Relaxed structures from a DFT study of N on O's site in amorphous InGaZnO4 (cooled at 3 K/ps)

They can include metastable forms and reference structures, such as a clean host or a free molecule. Learned potentials proposed many of the starting structures, and made any amorphous part.

A periodic cell (Ga24In24NO95Zn24, charge -1), relaxed in HSE06:
168
Lattice="12.7998 0 0 0 12.7998 0 0 0 12.7998" pbc="T T T"
In 1.516 2.457 0.093
O 7.015 11.374 0.1
O 4.119 6.431 0.31
O 1.673 11.777 0.266
O 6.434 8.698 0.401
O 9.605 10.403 0.647
In 3.456 12.742 0.589
O 11.57 12.251 0.748
In 10.002 6.282 0.753
O 4.546 3.496 0.877
O 1.83 4.666 0.883
O 11.303 7.76 0.941
Ga 3.476 8.06 0.972
O 12.534 1.965 1.142
O 1.662 8.046 1.091
O 9.018 4.504 1.215
O 4.538 10.906 1.22
O 11.698 4.899 1.349
O 5.282 0.63 1.385
Ga 3.637 5.007 1.364
O 12.622 9.801 1.498
Ga 0.336 11.539 1.483
Zn 9.516 12.266 1.64
O 2.444 1.476 1.715
O 6.497 6.171 1.811
Ga 6.221 11.8 1.778
In 10.776 3.115 1.85
O 9.787 1.329 2.079
Ga 5.238 2.31 2.108
Ga 0.509 5.077 2.213
Ga 7.542 4.774 2.285
In 10.51 9.207 2.303
O 6.955 3 2.445
Zn 6.793 8.364 2.398
O 8.8 7.967 2.521
O 4.325 8.234 2.604
O 7.661 12.685 2.634
Ga 0.743 8.577 2.677
In 0.919 1.432 3.123
O 0.513 6.651 3.145
O 6.395 10.394 3.073
O 3.508 5.201 3.159
O 10.024 11.082 3.235
O 0.392 12.089 3.243
O 0.689 3.673 3.411
In 4.18 10.158 3.421
In 8.469 1.742 3.63
O 4.57 2.552 3.78
O 11.943 8.774 3.817
O 1.964 9.426 3.827
O 3.21 11.916 3.798
O 10.088 3.272 4.004
O 7.832 5.061 4.073
In 4.63 6.653 4.119
In 8.065 11.296 4.121
Zn 2.65 3.644 4.194
Zn 8.444 7.041 4.255
Zn 3.912 0.795 4.438
O 12.094 1.379 4.411
Zn 6.163 3.74 4.429
Ga 11.98 7.048 4.438
O 6.444 7.709 4.383
In 11.219 12.366 4.361
O 10.363 6.323 4.486
O 2.196 1.727 4.844
Zn 12.002 3.186 4.83
In 1.544 11.322 5.048
O 9.17 0.142 5.051
O 7.251 2.366 5.207
In 9.481 4.684 5.433
O 5.342 5.134 5.463
Zn 1.849 8.314 5.458
O 8.184 9.808 5.47
O 5.486 0 5.61
O 4.684 10.057 5.573
O 3.425 7.296 5.757
O 0.347 7.095 5.879
O 12.223 11.47 5.942
O 2.218 4.35 5.991
In 6.337 8.943 6.059
O 12.018 4.488 6.197
Ga 6.001 1.604 6.356
Ga 0.835 5.412 6.444
O 8.434 6.414 6.365
Zn 4.061 4.257 6.649
O 1.436 9.828 6.599
Ga 4.442 11.601 6.574
O 2.76 12.348 6.608
Zn 6.612 5.851 6.736
O 4.41 2.389 6.768
Zn 8.7 0.523 6.872
In 2.305 1.631 6.974
Zn 12.265 9.657 6.962
Ga 8.987 9.986 7.123
O 10.444 8.955 7.284
O 9.535 4.024 7.498
Ga 3.852 7.25 7.519
O 5.683 7.512 7.496
Zn 9.717 7.169 7.601
Zn 12.008 12.567 7.58
O 0.335 1.221 7.705
O 7.211 1.453 7.712
O 8.59 11.599 7.827
O 7.439 9.313 7.945
Zn 11.582 4.737 8.103
O 10.131 0.959 8.205
O 3.834 5.498 8.154
O 0.737 5.59 8.324
O 4.984 11.108 8.305
O 6.415 4.828 8.403
Zn 1.905 9.852 8.534
Ga 9.896 2.656 8.715
Zn 8.243 4.866 8.803
O 3.121 8.28 8.841
O 0.101 9.028 8.828
N 2.311 2.677 8.911
O 10.956 6.372 8.885
O 11.368 11.32 8.891
Zn 2.218 4.608 9.043
Zn 6.845 10.985 8.97
O 8.467 6.794 9.327
Zn 12.794 7.152 9.372
In 6.73 7.952 9.353
O 4.684 0.799 9.468
O 11.473 3.281 9.469
In 6.641 1.849 9.601
In 0.424 2.088 9.595
Ga 5.013 5.096 9.615
In 9.571 12.207 9.633
Ga 4.061 11.886 9.725
O 2.317 11.339 9.786
O 8.498 3.1 9.886
Ga 11.508 9.734 9.876
Ga 3.579 2.105 10.126
O 7.436 12.525 10.084
O 5.059 3.315 10.229
O 5.467 6.747 10.52
Ga 9.907 6.857 10.547
O 3.182 5.345 10.635
O 6.6 9.618 10.672
O 9.709 10.266 10.71
In 3.309 7.452 10.75
O 11.304 8.06 10.822
O 1.151 7.182 11.175
Zn 1.049 11.84 11.199
O 0.173 0.877 11.279
O 0.675 3.702 11.37
Zn 11.607 4.016 11.418
O 10.219 0.015 11.516
O 10.176 5.29 11.546
O 12.397 10.401 11.478
O 4.84 11.743 11.457
Ga 6.54 12.668 11.697
O 3.078 1.527 11.814
O 6.742 1.698 11.763
Zn 1.585 5.372 11.824
In 8.696 3.646 11.955
O 6.934 4.676 11.98
Zn 5.6 3.268 12.133
O 8.642 7.371 12.07
O 3.805 8.934 12.132
In 8.221 9.46 12.137
Ga 10.767 11.138 12.17
O 10.491 2.671 12.389
Ga 5.305 10.055 12.358
Ga 11.51 1.056 12.491
In 0.012 8.456 12.485
In 6.386 6.617 12.572
